Relaxed point defects in Al2Si4O11 (P-1)

Each is one defect in a periodic cell, named by the atoms that it adds and removes. Nearby atoms may have rearranged, and its site needn't be the most stable one. Unless it was free, the lattice is the bulk crystal's, which may come from another functional.

Al in place of one O atom (Al9O43Si16, charge +4, atomic moments summing to 0.5 μB), loosely relaxed in r2SCAN+rVV10:
68
Lattice="10.3635 0.0062 0.0356 0.7719 4.7227 -9.2026 4.9682 9.111 0.0034" pbc="T T T"
Al 7.007 8.419 -9.181
O 8.363 9.383 -9.175
Al 14.203 12.704 -9.165
Al 2.727 5.817 -9.101
Al 12.171 8.492 -9.106
Al 9.856 10.112 -9.086
Al 9.54 12.904 -9.115
O 8.709 4.961 -8.082
O 12.099 6.934 -8.032
O 6.85 7.027 -8.022
O 5.923 9.58 -7.983
O 3.64 4.982 -7.897
O 11.149 9.517 -7.947
O 14.508 11.494 -7.932
O 9.421 11.564 -7.929
Si 8.964 5.25 -6.441
Si 11.721 6.805 -6.39
Si 6.523 6.918 -6.411
Si 6.329 9.849 -6.44
Si 14.081 11.418 -6.373
Si 3.876 5.258 -6.279
O 10.266 6.155 -6.278
Si 11.4 9.748 -6.335
Si 9.02 11.441 -6.344
O 7.485 10.921 -6.174
O 5.062 6.325 -6.105
O 12.686 10.715 -6.103
O 9.192 3.787 -5.765
O 7.663 5.945 -5.813
O 11.756 8.284 -5.75
O 6.605 8.416 -5.762
O 4.195 3.797 -5.673
O 2.477 5.866 -5.745
O 10.068 10.393 -5.694
O 4.937 10.509 -5.627
Al 15.167 10.487 -3.704
O 6.109 3.434 -3.362
O 11.932 9.978 -3.385
O 11.083 3.1 -3.309
O 9.466 5.39 -3.301
O 4.343 5.492 -3.317
O 13.623 7.915 -3.349
O 6.758 10.026 -3.288
O 8.46 7.918 -3.237
O 8.7 2.775 -3.076
O 3.51 3.012 -3.096
O 11.045 7.437 -3.028
O 5.843 7.617 -2.954
Si 4.735 4.034 -2.756
Si 12.213 8.497 -2.788
Si 7.112 2.341 -2.742
Si 2.112 2.438 -2.687
Si 9.779 3.967 -2.654
Si 9.583 6.897 -2.664
Si 4.392 6.977 -2.706
Si 7.113 8.516 -2.625
O 12.437 8.736 -1.168
O 6.861 2.282 -1.137
O 1.839 2.362 -1.098
O 10.057 4.115 -1.076
O 4.909 4.205 -1.129
O 9.297 6.774 -1.057
O 4.111 6.926 -1.06
O 7.278 8.79 -0.997
O 5.06 0.152 -0.174
O 12.738 4.766 -0.122
Al 6.552 0.907 -0.004
Al 3.941 5.355 -0.016

Al in place of one O atom (Al9O43Si16, charge -2, atomic moments summing to 0.3 μB), loosely relaxed in r2SCAN+rVV10:
68
Lattice="10.3635 0.0062 0.0356 0.7719 4.7227 -9.2026 4.9682 9.111 0.0034" pbc="T T T"
Al 12.31 8.389 -9.155
O 5.837 4.836 -9.122
Al 2.149 5.504 -9.113
Al 9.43 12.995 -9.049
O 3.405 9.172 -8.921
O 11.808 7.038 -8.114
O 6.795 7.153 -8.08
O 11.282 9.627 -8.05
O 6.126 9.813 -8.076
O 9.327 11.449 -8.107
O 8.557 5.092 -8.034
O 14.428 11.659 -8.014
O 3.359 4.907 -7.936
Si 11.389 6.852 -6.554
O 4.728 6.468 -6.49
Si 6.234 6.975 -6.545
Si 6.292 9.957 -6.453
Si 9.085 11.382 -6.489
Si 8.709 5.393 -6.442
Si 11.529 9.777 -6.443
Si 14.132 11.552 -6.424
O 9.813 6.566 -6.252
Si 3.588 5.233 -6.205
O 1.842 5.56 -6.158
O 7.603 10.839 -6.12
O 12.745 10.787 -6.126
O 4.423 3.752 -6.021
O 7.296 5.933 -5.859
O 11.787 8.285 -5.858
O 6.403 8.452 -5.864
O 9.109 3.946 -5.797
O 10.147 10.348 -5.836
O 4.995 10.703 -5.828
Al 3.219 5.362 -3.84
O 9.844 5.432 -3.37
O 11.988 10.168 -3.369
O 11.383 3.173 -3.295
O 6.103 3.506 -3.31
O 8.527 7.756 -3.318
O 6.811 9.81 -3.298
O 11.172 7.693 -3.08
O 13.897 8.478 -3.141
O 8.727 3.052 -2.946
O 5.944 7.361 -2.915
Si 4.33 7.05 -2.773
O 3.721 2.385 -2.739
Si 7.21 2.52 -2.705
Si 4.572 3.848 -2.725
Si 10.062 3.947 -2.734
Si 9.791 6.933 -2.719
Si 7.161 8.359 -2.664
Si 12.365 8.736 -2.721
Si 2.121 2.151 -2.641
O 1.728 2.165 -1.057
O 6.838 2.311 -1.127
O 4.936 4.242 -1.116
O 10.303 4.221 -1.144
O 9.503 6.813 -1.123
O 4.023 6.882 -1.113
O 7.386 8.631 -1.066
O 12.432 8.836 -1.091
O 10.229 0.092 -0.071
O 7.791 4.537 -0.145
Al 6.52 0.938 0.004
Al 6.285 3.8 -0.025
Al 3.962 5.448 -0.022
Al 9.234 5.396 -0.039
Al 13.787 8.306 0.005

Si in place of one O atom (Al8O43Si17, charge +2), loosely relaxed in r2SCAN+rVV10:
68
Lattice="10.3635 0.0062 0.0356 0.7719 4.7227 -9.2026 4.9682 9.111 0.0034" pbc="T T T"
Al 2.269 5.642 -9.178
Al 7.408 5.666 -9.158
O 6.032 4.724 -9.114
Al 9.579 12.969 -9.139
Al 14.562 13.114 -9.061
O 14.535 11.604 -8.128
O 3.495 5.007 -8.041
O 8.819 5.229 -8.026
O 11.911 6.949 -8.05
O 6.865 7.057 -8.012
O 5.917 9.51 -8.01
O 11.118 9.545 -8.03
O 9.379 11.575 -8.014
Si 11.444 9.858 -6.451
Si 14.147 11.479 -6.487
Si 3.763 5.255 -6.422
Si 8.975 5.371 -6.368
Si 6.458 6.893 -6.433
Si 11.67 6.919 -6.403
Si 6.23 9.813 -6.426
Si 8.974 11.415 -6.431
O 7.501 10.784 -6.255
O 12.663 10.907 -6.312
O 5.001 6.255 -6.233
O 10.188 6.381 -6.082
O 9.292 3.863 -5.884
O 4.034 3.793 -5.788
O 2.413 5.915 -5.827
O 7.585 5.926 -5.783
O 11.851 8.415 -5.827
O 4.89 10.519 -5.85
O 10.103 10.46 -5.773
O 6.491 8.362 -5.733
O 5.986 3.323 -3.394
O 11.173 3.362 -3.388
O 4.361 5.427 -3.378
O 9.534 5.463 -3.389
O 8.489 7.883 -3.416
O 6.794 9.998 -3.403
O 12.044 10.003 -3.359
O 13.703 7.884 -3.289
O 3.402 2.947 -2.975
O 8.591 2.997 -3.025
O 11.097 7.559 -2.944
Si 1.914 2.392 -2.769
Si 4.644 3.945 -2.76
Si 9.819 3.996 -2.761
Si 7.2 8.581 -2.79
Si 7.133 2.39 -2.744
Si 9.633 6.934 -2.732
Si 12.335 8.556 -2.719
Si 4.312 6.829 -2.568
O 5.905 7.532 -2.575
O 1.537 2.232 -1.175
O 4.891 4.213 -1.151
O 10.059 4.227 -1.157
O 6.796 2.283 -1.14
O 9.264 6.836 -1.139
O 7.46 8.803 -1.146
O 12.638 8.814 -1.11
Si 5.917 7.274 -0.628
O 5.129 8.8 -0.158
O 7.59 4.656 -0.06
Al 6.214 3.711 0.01
Al 11.33 3.704 0.014
O 12.769 4.579 -0.036
Al 3.895 5.32 0.003
Al 9.084 5.411 0.001

Si in place of one O atom (Al8O43Si17, charge +4), loosely relaxed in r2SCAN+rVV10:
68
Lattice="10.3635 0.0062 0.0356 0.7719 4.7227 -9.2026 4.9682 9.111 0.0034" pbc="T T T"
Al 12.187 8.306 -9.093
Al 4.567 10.18 -9.148
Al 14.427 13.01 -9.07
Al 7.361 5.708 -9.029
O 3.273 9.134 -8.939
O 5.89 4.672 -8.436
O 3.472 4.947 -8.153
O 9.328 11.511 -8.051
O 8.796 5.217 -7.962
O 12.021 6.76 -7.982
O 6.767 7.136 -7.967
O 11.083 9.407 -7.981
O 5.975 9.728 -8.046
O 14.375 11.649 -7.946
Si 4.79 5.004 -7.271
Si 8.962 11.38 -6.469
Si 11.365 9.694 -6.392
Si 6.187 10.019 -6.435
Si 13.974 11.444 -6.354
Si 9.045 5.302 -6.301
Si 11.835 6.732 -6.326
Si 6.667 7.107 -6.346
O 12.55 10.748 -6.165
O 7.42 11.068 -6.192
O 5.207 6.139 -6.112
O 4.371 3.938 -5.993
O 10.497 5.902 -6.02
O 11.742 8.244 -5.771
O 9.989 10.362 -5.787
O 4.83 10.571 -5.782
O 8.92 3.815 -5.716
O 7.838 6.226 -5.728
O 6.516 8.563 -5.74
O 2.699 5.975 -5.524
Si 3.999 5.351 -4.847
O 11.03 3.143 -3.401
O 5.922 3.405 -3.398
O 8.655 7.816 -3.4
O 7.08 10.014 -3.436
O 9.533 5.327 -3.322
O 11.731 10 -3.257
O 3.257 3.232 -3.083
O 11.269 7.378 -3
O 13.814 8.398 -3.033
O 5.968 7.64 -2.894
Si 1.911 2.369 -2.785
O 8.472 2.894 -2.829
Si 4.588 4.073 -2.803
Si 9.769 6.814 -2.765
Si 7.341 8.542 -2.848
Si 6.966 2.383 -2.672
Si 9.761 3.847 -2.689
Si 12.246 8.608 -2.629
Si 4.632 7.95 -2.051
O 4.826 4.452 -1.25
O 1.647 2.209 -1.171
O 7.542 8.766 -1.218
O 6.486 2.278 -1.085
O 10.146 4.109 -1.11
O 9.493 6.782 -1.119
O 3.892 6.857 -1.1
O 12.267 8.803 -0.953
O 4.86 9.018 -0.714
O 7.603 4.629 -0.195
Al 1.429 0.783 -0.13
Al 8.705 8.024 -0.122
Al 6.127 3.854 -0.035
Al 9.149 5.262 -0.029

Si in place of one O atom (Al8O43Si17, charge -2), loosely relaxed in r2SCAN+rVV10:
68
Lattice="10.3635 0.0062 0.0356 0.7719 4.7227 -9.2026 4.9682 9.111 0.0034" pbc="T T T"
O 5.891 4.799 -9.172
O 11.069 4.781 -9.138
Al 2.21 5.513 -9.081
O 3.375 9.191 -8.973
Al 9.452 13.012 -9.037
O 11.868 7.044 -8.088
O 6.774 7.126 -8.09
O 6.072 9.768 -8.097
O 9.351 11.48 -8.076
O 8.585 5.098 -8.045
O 11.25 9.606 -8.044
O 14.412 11.646 -8.041
O 3.44 4.942 -7.905
Si 8.761 5.376 -6.453
Si 11.451 6.86 -6.531
Si 6.274 6.954 -6.532
Si 6.258 9.924 -6.479
Si 9.037 11.375 -6.475
Si 14.114 11.532 -6.453
O 4.775 6.443 -6.385
Si 11.496 9.784 -6.441
O 9.889 6.517 -6.246
O 7.552 10.827 -6.163
O 12.699 10.819 -6.153
Si 3.622 5.251 -6.106
O 1.954 5.61 -6.109
O 4.289 3.727 -5.909
O 7.357 5.929 -5.862
O 6.437 8.435 -5.871
O 4.946 10.64 -5.854
O 9.141 3.923 -5.817
O 11.787 8.305 -5.836
O 10.112 10.35 -5.827
Si 3.238 5.394 -3.73
O 6.071 3.477 -3.364
O 9.827 5.446 -3.371
O 12.021 10.154 -3.386
O 11.308 3.139 -3.311
O 8.544 7.784 -3.308
O 6.825 9.819 -3.294
O 13.91 8.414 -3.204
O 8.68 3.089 -2.961
O 11.169 7.709 -3.045
O 5.966 7.363 -2.928
O 3.671 2.485 -2.818
Si 4.569 3.912 -2.789
Si 4.36 7.013 -2.794
Si 2.091 2.181 -2.661
Si 7.184 2.516 -2.732
Si 10.029 3.958 -2.742
Si 9.793 6.939 -2.704
Si 7.174 8.373 -2.655
Si 12.398 8.719 -2.739
O 4.927 4.265 -1.171
O 1.719 2.167 -1.068
O 6.815 2.322 -1.148
O 10.258 4.207 -1.143
O 9.48 6.797 -1.115
O 4.077 6.899 -1.13
O 7.4 8.644 -1.054
O 12.516 8.87 -1.114
O 7.75 4.548 -0.088
Al 3.94 5.453 -0.063
Al 6.554 0.934 -0.015
Al 11.515 3.667 0.031
Al 6.247 3.79 -0.042
Al 9.205 5.393 -0.027
Al 13.835 8.308 0.005

Si in place of one O atom (Al8O43Si17, charge -4), loosely relaxed in r2SCAN+rVV10:
68
Lattice="10.3635 0.0062 0.0356 0.7719 4.7227 -9.2026 4.9682 9.111 0.0034" pbc="T T T"
O 5.874 4.838 -9.18
O 11.077 4.761 -9.122
Al 12.285 8.406 -9.115
Al 2.241 5.469 -9.042
O 3.408 9.178 -8.961
Al 9.52 12.904 -9.045
O 6.67 7.19 -8.165
O 8.583 5.178 -8.05
O 11.905 7.021 -8.054
O 11.287 9.645 -8.062
O 6.144 9.998 -8.104
O 9.231 11.416 -8.066
O 14.333 11.688 -8.035
O 3.462 4.891 -7.873
Si 6.24 7.038 -6.61
Si 8.74 5.445 -6.46
Si 11.481 6.861 -6.499
Si 11.496 9.788 -6.467
Si 6.274 10.023 -6.491
Si 9.034 11.341 -6.455
O 4.77 6.453 -6.372
Si 14.077 11.578 -6.447
O 9.94 6.484 -6.174
Si 3.672 5.215 -6.106
O 2.01 5.63 -6.064
O 12.702 10.812 -6.108
O 7.544 10.897 -6.001
O 4.388 3.704 -5.932
O 7.351 6.052 -5.898
O 6.322 8.511 -5.916
O 4.954 10.749 -5.856
O 9.051 3.974 -5.823
O 11.81 8.317 -5.829
O 10.133 10.346 -5.802
Si 3.301 5.31 -3.711
O 6.117 3.451 -3.346
O 9.935 5.379 -3.278
O 11.984 10.15 -3.326
O 11.379 3.079 -3.239
O 8.533 7.632 -3.206
O 13.842 8.374 -3.197
O 6.938 9.766 -3.229
O 8.771 2.975 -3.088
O 11.132 7.689 -3.011
O 5.903 7.417 -2.94
O 3.747 2.456 -2.753
Si 4.325 6.993 -2.783
Si 7.258 2.531 -2.708
Si 4.654 3.889 -2.693
Si 10.062 3.872 -2.689
Si 12.345 8.708 -2.701
Si 2.174 2.132 -2.593
Si 9.811 6.845 -2.566
Si 7.185 8.291 -2.592
O 7.575 5.058 -1.179
O 7.008 2.359 -1.11
O 10.203 4.024 -1.082
O 4.996 4.214 -1.093
O 4.048 6.888 -1.12
O 12.487 8.864 -1.083
O 1.795 2.118 -1.006
O 9.622 6.757 -0.966
O 7.404 8.562 -0.997
Al 6.661 4.006 -0.052
Al 4.005 5.404 -0.077
Al 6.521 1.028 0.001
Al 8.894 5.161 0.01
Al 13.813 8.319 0.017

Si in place of one O atom (Al8O43Si17, charge +3, atomic moments summing to 0.6 μB), loosely relaxed in r2SCAN+rVV10:
68
Lattice="10.3635 0.0062 0.0356 0.7719 4.7227 -9.2026 4.9682 9.111 0.0034" pbc="T T T"
Al 7.459 5.751 -9.168
Al 2.205 5.6 -9.093
Al 11.974 8.349 -9.146
O 13.424 9.214 -9.116
Al 4.569 9.896 -9.068
Al 9.657 12.989 -9.131
Al 14.558 13.106 -9.006
O 14.494 11.551 -8.154
O 3.528 5.032 -8.07
O 8.829 5.233 -8.002
O 11.806 6.883 -8.014
O 7.004 7.174 -8.014
O 5.949 9.539 -7.991
O 10.948 9.477 -8.021
O 9.355 11.6 -8.024
Si 6.513 6.961 -6.452
Si 11.362 9.837 -6.46
Si 14.088 11.441 -6.497
Si 3.811 5.312 -6.449
Si 11.649 6.898 -6.352
Si 6.232 9.859 -6.396
O 12.599 10.875 -6.377
Si 8.962 11.473 -6.423
Si 8.964 5.353 -6.335
O 5.04 6.334 -6.309
O 7.467 10.88 -6.246
O 10.2 6.31 -5.992
O 9.24 3.824 -5.903
O 4.846 10.496 -5.856
O 4.093 3.855 -5.807
O 2.466 5.954 -5.829
O 7.583 5.95 -5.775
O 11.796 8.411 -5.821
O 10.054 10.481 -5.761
O 6.548 8.413 -5.713
O 4.262 5.402 -3.352
O 8.675 7.918 -3.381
O 5.931 3.341 -3.346
O 11.147 3.285 -3.328
O 9.618 5.462 -3.339
O 13.833 7.992 -3.274
O 6.832 9.918 -3.332
O 12.027 10.026 -3.317
O 8.551 3.039 -3.154
O 11.271 7.503 -2.964
O 3.36 2.901 -2.947
Si 7.125 2.435 -2.76
Si 9.794 3.965 -2.761
O 6.047 7.379 -2.779
Si 7.297 8.481 -2.844
Si 1.89 2.32 -2.716
Si 4.57 3.922 -2.724
Si 4.427 6.852 -2.691
Si 9.797 6.932 -2.703
Si 12.42 8.592 -2.706
O 1.5 2.136 -1.127
O 6.916 2.401 -1.121
O 9.918 4.119 -1.123
O 4.776 4.185 -1.103
O 9.479 6.871 -1.095
O 7.357 8.473 -1.118
O 12.694 8.85 -1.092
Si 5.937 7.256 -0.775
O 7.377 5.066 -0.417
Al 9.027 5.451 -0.053
O 5.153 8.69 -0.121
O 5.233 0.183 -0.011
Al 6.234 3.819 -0.045

Si in place of one O atom (Al8O43Si17, charge +1, atomic moments summing to 0.4 μB), loosely relaxed in r2SCAN+rVV10:
68
Lattice="10.3635 0.0062 0.0356 0.7719 4.7227 -9.2026 4.9682 9.111 0.0034" pbc="T T T"
Al 7.397 5.619 -9.174
Al 6.973 8.412 -9.185
Al 9.53 12.968 -9.155
Al 14.591 13.051 -9.161
O 6.038 4.655 -9.039
O 8.84 5.184 -8.078
O 11.969 6.964 -8.063
O 14.499 11.608 -8.116
O 3.494 4.999 -8.025
O 6.864 7.023 -8.021
O 5.898 9.456 -7.995
O 11.143 9.547 -8.031
O 9.438 11.562 -7.987
Si 14.149 11.475 -6.493
Si 3.767 5.235 -6.417
Si 8.997 5.346 -6.429
Si 6.468 6.864 -6.439
Si 11.692 6.91 -6.429
Si 6.226 9.783 -6.426
Si 11.453 9.85 -6.446
Si 8.983 11.394 -6.427
O 7.51 10.75 -6.275
O 12.668 10.896 -6.278
O 5.021 6.213 -6.217
O 10.206 6.364 -6.144
O 9.299 3.856 -5.883
O 4.898 10.515 -5.855
O 4.018 3.77 -5.773
O 2.424 5.911 -5.822
O 7.616 5.905 -5.819
O 11.851 8.401 -5.829
O 10.105 10.433 -5.76
O 6.49 8.332 -5.738
O 5.963 3.339 -3.401
O 11.151 3.375 -3.406
O 9.54 5.484 -3.397
O 8.401 7.86 -3.414
O 13.682 7.914 -3.352
O 6.731 10.001 -3.428
O 12.037 10.038 -3.397
O 4.364 5.476 -3.318
O 3.376 2.97 -2.995
O 8.567 3.037 -2.992
O 11.036 7.627 -2.976
Si 1.89 2.392 -2.789
Si 4.622 3.972 -2.754
Si 9.814 4.022 -2.759
Si 12.319 8.579 -2.767
Si 7.109 2.408 -2.747
Si 9.588 6.961 -2.744
Si 7.157 8.61 -2.726
Si 4.242 6.887 -2.481
O 5.877 7.561 -2.431
O 1.496 2.266 -1.195
O 10.072 4.261 -1.157
O 12.61 8.842 -1.155
O 7.623 9.054 -1.208
O 6.768 2.266 -1.147
O 4.893 4.179 -1.148
O 9.241 6.837 -1.148
Si 5.985 7.135 -0.423
O 5.183 8.757 -0.095
Al 1.527 0.909 -0.011
Al 11.374 3.728 -0.002
O 7.598 4.628 -0.016
O 12.816 4.6 -0.043
Al 3.945 5.392 -0.035
Al 9.089 5.417 0.01

Si in place of one O atom (Al8O43Si17, charge -1, atomic moments summing to 0.4 μB), loosely relaxed in r2SCAN+rVV10:
68
Lattice="10.3635 0.0062 0.0356 0.7719 4.7227 -9.2026 4.9682 9.111 0.0034" pbc="T T T"
O 5.87 4.84 -9.164
Al 12.245 8.378 -9.167
Al 14.565 13.025 -9.157
Al 2.173 5.498 -9.134
O 3.341 9.187 -9.081
Al 9.468 12.993 -9.097
O 11.846 7.012 -8.089
O 6.803 7.133 -8.068
O 6.05 9.747 -8.065
O 9.359 11.493 -8.085
O 3.407 4.929 -7.965
O 8.577 5.085 -8.019
O 11.245 9.596 -8.04
O 14.41 11.623 -8.014
Si 11.44 6.846 -6.525
Si 6.274 6.95 -6.527
Si 9.03 11.366 -6.491
Si 8.745 5.361 -6.423
O 4.767 6.427 -6.447
Si 11.489 9.776 -6.434
Si 6.248 9.912 -6.447
Si 14.111 11.52 -6.418
Si 3.609 5.237 -6.276
O 9.89 6.486 -6.221
O 7.559 10.798 -6.165
O 1.976 5.613 -6.086
O 12.706 10.788 -6.132
O 4.239 3.735 -5.935
O 9.12 3.91 -5.788
O 7.338 5.92 -5.84
O 11.771 8.292 -5.835
O 6.398 8.418 -5.837
O 10.116 10.37 -5.823
O 4.954 10.649 -5.813
Si 3.585 5.425 -3.909
O 9.789 5.45 -3.373
O 11.98 10.137 -3.362
O 11.377 3.263 -3.311
O 6.103 3.465 -3.338
O 8.575 7.831 -3.339
O 6.82 9.859 -3.34
O 13.887 8.429 -3.178
O 8.721 3.029 -2.974
O 11.222 7.622 -3.034
O 5.988 7.406 -2.906
O 3.647 2.508 -2.768
Si 2.065 2.202 -2.665
Si 7.216 2.492 -2.708
Si 4.624 3.84 -2.718
Si 10.02 3.968 -2.744
Si 9.786 6.945 -2.717
Si 4.4 7.116 -2.721
Si 7.207 8.424 -2.691
Si 12.372 8.717 -2.708
O 1.648 2.161 -1.091
O 6.843 2.327 -1.126
O 10.234 4.225 -1.146
O 4.941 4.266 -1.141
O 9.459 6.826 -1.124
O 4.011 6.875 -1.122
O 7.419 8.69 -1.095
O 12.487 8.859 -1.087
O 7.744 4.581 -0.09
Al 6.552 0.943 0.007
Al 6.264 3.797 -0.01
Al 3.927 5.446 -0.019
Al 9.206 5.406 -0.027
O 15.248 9.123 0.017

Si in place of one Al atom (Al17O99Si37, charge +1), relaxed in r2SCAN+rVV10:
153
Lattice="1.9258 -9.2751 9.2187 3.6831 -8.9375 -9.172 13.0612 -4.5462 0.0517" pbc="T T T"
O 14.349 -13.142 -7.99
O 7.239 -11.179 -8.028
O 12.445 -11.191 -7.992
Si 9.369 -12.918 -6.395
Si 14.553 -12.914 -6.374
Si 6.892 -11.315 -6.436
Si 12.077 -11.314 -6.403
Si 6.659 -8.341 -6.425
O 5.426 -11.916 -6.182
O 10.609 -11.921 -6.162
O 15.786 -11.899 -6.148
O 8.02 -12.262 -5.776
O 13.201 -12.286 -5.756
O 6.965 -9.807 -5.841
O 12.152 -9.83 -5.757
O 5.313 -7.73 -5.783
O 14.87 -14.369 -5.743
O 3.749 -10.335 -3.363
O 8.929 -10.32 -3.354
O 7.295 -8.207 -3.364
O 6.238 -5.763 -3.369
O 12.678 -17.315 -3.326
O 6.457 -14.899 -3.277
O 11.62 -14.871 -3.338
O 4.825 -12.779 -3.337
O 9.953 -12.78 -3.333
O 15.176 -12.764 -3.32
O 14.107 -10.319 -3.328
O 12.442 -8.224 -3.317
O 6.343 -10.663 -2.955
O 3.645 -6.113 -2.974
O 9.046 -15.258 -2.862
O 14.219 -15.217 -2.919
O 11.521 -10.693 -2.926
O 8.835 -6.111 -2.925
Si 7.584 -15.867 -2.671
Si 12.751 -15.828 -2.682
Si 5.094 -14.238 -2.696
Si 10.284 -14.229 -2.69
Si 15.467 -14.227 -2.682
Si 4.881 -11.285 -2.705
Si 10.044 -11.289 -2.693
Si 15.239 -11.277 -2.674
Si 7.588 -9.668 -2.719
Si 12.757 -9.69 -2.691
Si 7.363 -6.724 -2.706
Si 12.533 -6.739 -2.689
Si 4.891 -5.124 -2.736
O 13.224 -18.531 -1.084
O 12.388 -15.956 -1.093
O 5.361 -14.01 -1.095
O 10.559 -13.963 -1.101
O 15.736 -13.976 -1.085
O 4.523 -11.419 -1.114
O 9.686 -11.408 -1.102
O 14.885 -11.403 -1.084
O 7.852 -9.417 -1.124
O 13.028 -9.422 -1.097
O 6.994 -6.853 -1.121
O 12.226 -6.817 -1.081
O 5.16 -4.863 -1.14
O 10.383 -4.843 -1.12
O 7.212 -16.071 -1.045
Al 9.366 -19.097 0.029
O 5.689 -18.165 0.044
Si 7.049 -17.362 0.049
O 8.116 -13.717 0.032
Al 4.334 -12.806 0.038
Al 9.535 -12.807 0.049
Al 3.961 -9.965 0.029
Al 9.14 -9.951 0.042
O 5.402 -9.114 0.034
O 10.573 -9.076 0.042
Al 6.836 -8.25 0.032
Al 6.452 -5.405 0.029
Al 11.653 -5.385 0.049
O 7.907 -4.57 0.041
O 2.693 -4.547 0.006
Al 4.141 -3.714 0.009
Al 9.331 -3.69 0.035
Al 14.519 -19.063 0.079
O 10.749 -18.166 0.079
O 15.969 -18.223 0.084
Al 12.222 -17.348 0.061
Al 6.635 -14.486 0.08
Al 11.845 -14.501 0.06
O 13.285 -13.653 0.063
Al 14.726 -12.802 0.067
Al 14.32 -9.962 0.065
Al 12.028 -8.245 0.053
O 13.509 -17.897 1.228
O 8.244 -17.841 1.158
O 6.49 -15.979 1.162
O 11.689 -15.899 1.207
O 5.641 -13.347 1.2
O 10.824 -13.337 1.216
O 3.788 -11.366 1.183
O 8.964 -11.362 1.188
O 14.168 -11.354 1.219
O 2.951 -8.792 1.182
O 8.126 -8.784 1.193
O 13.308 -8.786 1.219
O 6.274 -6.8 1.18
O 11.506 -6.771 1.204
O 5.43 -4.225 1.175
Si 13.771 -17.645 2.828
Si 6.119 -16.043 2.789
Si 11.315 -16.026 2.789
Si 5.909 -13.075 2.798
Si 11.089 -13.083 2.813
Si 3.424 -11.491 2.772
Si 8.622 -11.474 2.784
Si 13.805 -11.482 2.807
Si 3.21 -8.543 2.778
Si 8.395 -8.525 2.788
Si 13.57 -8.539 2.817
Si 5.918 -6.929 2.769
Si 11.113 -6.921 2.79
O 9.823 -16.623 2.968
O 7.149 -12.083 3.025
O 12.335 -12.092 3.046
O 4.455 -7.551 3.019
O 9.639 -7.523 3.006
O 15.017 -16.65 3.067
O 6.231 -14.553 3.39
O 11.379 -14.549 3.449
O 4.558 -12.451 3.428
O 9.742 -12.439 3.441
O 3.503 -10.007 3.419
O 8.698 -9.987 3.423
O 7.051 -7.882 3.424
O 12.226 -7.891 3.448
O 5.973 -5.441 3.416
O 12.416 -17.007 3.453
O 14.929 -12.443 3.467
O 13.881 -9.995 3.455
O 6.508 -12.935 5.845
O 13.349 -15.04 5.874
O 11.698 -12.932 5.867
O 5.462 -10.467 5.88
O 10.641 -10.48 5.854
O 3.795 -8.401 5.85
O 2.877 -10.872 6.246
O 8.056 -10.839 6.253
O 13.236 -10.842 6.281
Si 12.005 -14.389 6.504
Si 6.596 -11.454 6.489
Si 11.761 -11.445 6.51
Si 4.094 -9.86 6.47
Si 9.297 -9.836 6.483
O 6.223 -11.572 8.08
O 11.396 -11.574 8.098
O 4.314 -9.568 8.106
